Relaxed structures: P-6m2 NbN(10-12) on C2/m Ga2O3(100)

1 cell of NbN(10-12) on 1 of Ga2O3(100), with [1-210] along [010]; the film is strained by +3.1% and −0.9% in the plane and −0.4% along its normal. The learned potential PET-MAD placed the film on the substrate, for up to three pairs of terminations. DFT then relaxed up to 6 Å on each side of the interface, with the rest of the substrate held and the rest of the film rigid, and the same atoms of each slab alone.

The interface (16 Ga, 10 N, 10 Nb and 24 O atoms), relaxed in r2SCAN+rVV10:
60
Lattice="3.0397 0 0 0 5.807 0 0 0 50.4" pbc="T T F"
O 1.518 1.219 7.694
O 1.52 4.522 7.712
Ga 3.038 5.777 7.971
Ga 1.519 2.866 8.571
O 3.039 2.854 9.633
O 0 5.8 9.861
Ga 1.52 5.769 10.876
Ga 3.038 2.958 11.582
O 1.518 4.153 11.717
O 1.519 1.573 11.786
O 0 2.749 13.605
O 0 0.141 13.693
Ga 1.52 1.353 13.773
Ga 0 4.341 14.581
O 1.52 4.299 15.62
O 1.52 1.485 15.704
Ga 0 1.442 16.742
Ga 1.52 4.431 17.55
O 0 5.643 17.63
O 0 3.035 17.718
O 1.52 4.206 19.547
O 1.52 1.599 19.635
Ga 0 2.811 19.715
Ga 1.52 5.799 20.523
O 0 2.943 21.645
O 0 5.756 21.561
Ga 1.52 2.9 22.684
Ga 0 0.081 23.492
O 1.52 1.293 23.572
O 1.52 4.492 23.66
O 0.001 5.672 25.478
O 0 3.028 25.627
Ga 1.52 4.254 25.624
Ga 0.001 1.423 26.53
O 1.519 4.47 27.512
O 1.521 1.303 27.59
Ga 3.039 4.457 28.51
O 0.001 2.796 29.23
Ga 1.521 1.778 29.495
O 3.036 5.546 29.967
N 1.517 1.581 31.337
Nb 1.516 5.364 31.608
N 3.036 4.049 32.497
Nb 3.037 1.821 32.769
N 1.516 0.378 33.646
Nb 1.516 4.027 34.065
N 3.036 2.589 34.904
Nb 3.036 0.424 35.293
N 1.517 4.804 36.143
Nb 1.516 2.616 36.543
N 3.038 1.19 37.378
Nb 3.037 4.826 37.787
N 1.517 3.395 38.611
Nb 1.516 1.203 39.055
N 3.037 5.605 39.881
Nb 3.037 3.414 40.277
N 1.516 1.978 41.097
Nb 1.518 5.598 41.616
N 3.035 4.215 42.267
Nb 3.038 2.249 42.723

The slab of C2/m Ga2O3(100) alone (16 Ga and 24 O atoms), relaxed in r2SCAN+rVV10:
40
Lattice="3.0397 0 0 0 5.807 0 0 0 35.84" pbc="T T F"
O 1.518 1.219 6.981
O 1.52 4.522 6.999
Ga 3.038 5.777 7.258
Ga 1.519 2.866 7.859
O 3.039 2.854 8.92
O 0 5.8 9.149
Ga 1.52 5.769 10.163
Ga 3.038 2.958 10.869
O 1.518 4.153 11.004
O 1.519 1.573 11.073
O 0 2.749 12.893
O 0 0.141 12.981
Ga 1.52 1.353 13.06
Ga 0 4.341 13.868
O 1.52 4.299 14.907
O 1.52 1.485 14.991
Ga 0 1.442 16.03
Ga 1.52 4.431 16.837
O 0 5.643 16.917
O 0 3.035 17.005
O 1.52 4.206 18.834
O 1.52 1.599 18.922
Ga 0 2.811 19.002
Ga 1.52 5.799 19.81
O 0 5.756 20.848
O 0 2.943 20.932
Ga 1.52 2.9 21.971
Ga 0 0.081 22.779
O 1.52 1.293 22.859
O 1.52 4.492 22.947
O 0 3.088 24.838
O 0 5.667 24.767
Ga 1.52 4.284 24.961
Ga 0 1.473 25.677
O 1.52 1.44 26.692
O 1.52 4.386 26.909
Ga 0 4.375 27.969
Ga 1.52 1.464 28.581
O 0.001 0.213 28.846
O 0 2.72 28.827

The strained slab of P-6m2 NbN(10-12) alone (10 N and 10 Nb atoms), relaxed in r2SCAN+rVV10:
20
Lattice="3.0397 0 0 0 5.807 0 0 0 25.6" pbc="T T F"
N 1.513 1.475 7.099
Nb 1.513 5.417 7.423
N 3.033 4.047 8.333
Nb 3.033 1.843 8.516
N 1.513 0.385 9.456
Nb 1.513 4.021 9.865
N 3.033 2.584 10.687
Nb 3.033 0.428 11.081
N 1.513 4.804 11.934
Nb 1.513 2.618 12.331
N 3.034 1.192 13.167
Nb 3.033 4.828 13.576
N 1.514 3.397 14.4
Nb 1.513 1.205 14.844
N 3.034 5.607 15.67
Nb 3.033 3.416 16.066
N 1.513 1.98 16.886
Nb 1.514 5.6 17.405
N 3.032 4.217 18.056
Nb 3.035 2.251 18.512

The interface (16 Ga, 10 N, 10 Nb and 24 O atoms), relaxed in r2SCAN+rVV10:
60
Lattice="3.0397 0 0 0 5.807 0 0 0 50.4" pbc="T T F"
O 1.518 1.219 7.335
O 1.52 4.522 7.353
Ga 3.038 5.777 7.612
Ga 1.519 2.866 8.213
O 3.039 2.854 9.274
O 0 5.8 9.503
Ga 1.52 5.769 10.517
Ga 3.038 2.958 11.223
O 1.519 1.573 11.428
O 1.518 4.153 11.358
O 0 2.749 13.247
O 0 0.141 13.335
Ga 1.52 1.353 13.415
Ga 0 4.341 14.222
O 1.52 1.485 15.345
O 1.52 4.299 15.261
Ga 0 1.442 16.384
Ga 1.52 4.431 17.191
O 0 5.643 17.271
O 0 3.035 17.359
O 1.52 4.206 19.188
O 1.52 1.599 19.276
Ga 0 2.811 19.356
Ga 1.52 5.799 20.164
O 0 5.756 21.202
O 0 2.943 21.286
Ga 1.52 2.9 22.325
Ga 0 0.081 23.133
O 1.52 1.293 23.213
O 1.52 4.492 23.301
O 0 5.66 25.132
O 0 3.001 25.241
Ga 1.52 4.223 25.248
Ga 0 1.408 26.201
O 1.52 4.39 27.138
O 1.52 1.397 27.26
Ga 0 4.292 28.114
O 0 2.792 29.138
O 0.001 5.766 29.214
Ga 1.52 1.616 29.292
Nb 0.001 5.712 31.214
N 1.521 4.287 32.038
Nb 1.521 2.098 32.346
N 0.001 0.676 33.224
Nb 0.001 4.298 33.628
N 1.521 2.87 34.468
Nb 1.521 0.714 34.872
N 0.001 5.092 35.707
Nb 0.001 2.907 36.124
N 1.522 1.477 36.954
Nb 1.52 5.108 37.365
N 0.001 3.688 38.177
Nb 0.001 1.491 38.623
N 1.522 0.081 39.474
Nb 1.52 3.722 39.838
N 0.002 2.282 40.597
Nb 0.002 0.073 41.227
N 1.518 4.476 41.834
Nb 1.517 2.4 42.332
N 0 1.437 43.057

The strained slab of P-6m2 NbN(10-12) alone (10 N and 10 Nb atoms), relaxed in r2SCAN+rVV10:
20
Lattice="3.0397 0 0 0 5.807 0 0 0 25.6" pbc="T T F"
Nb 3.039 5.697 6.904
N 1.52 4.265 7.711
Nb 1.52 2.082 7.984
N 3.039 0.633 8.858
Nb 0 4.265 9.283
N 1.52 2.825 10.113
Nb 1.52 0.676 10.518
N 3.039 5.052 11.356
Nb 0 2.863 11.772
N 1.52 1.434 12.601
Nb 1.519 5.065 13.012
N 0 3.645 13.824
Nb 3.039 1.448 14.27
N 1.52 0.037 15.121
Nb 1.519 3.679 15.486
N 0 2.239 16.244
Nb 0.001 0.029 16.875
N 1.516 4.433 17.482
Nb 1.516 2.357 17.979
N 3.038 1.393 18.705
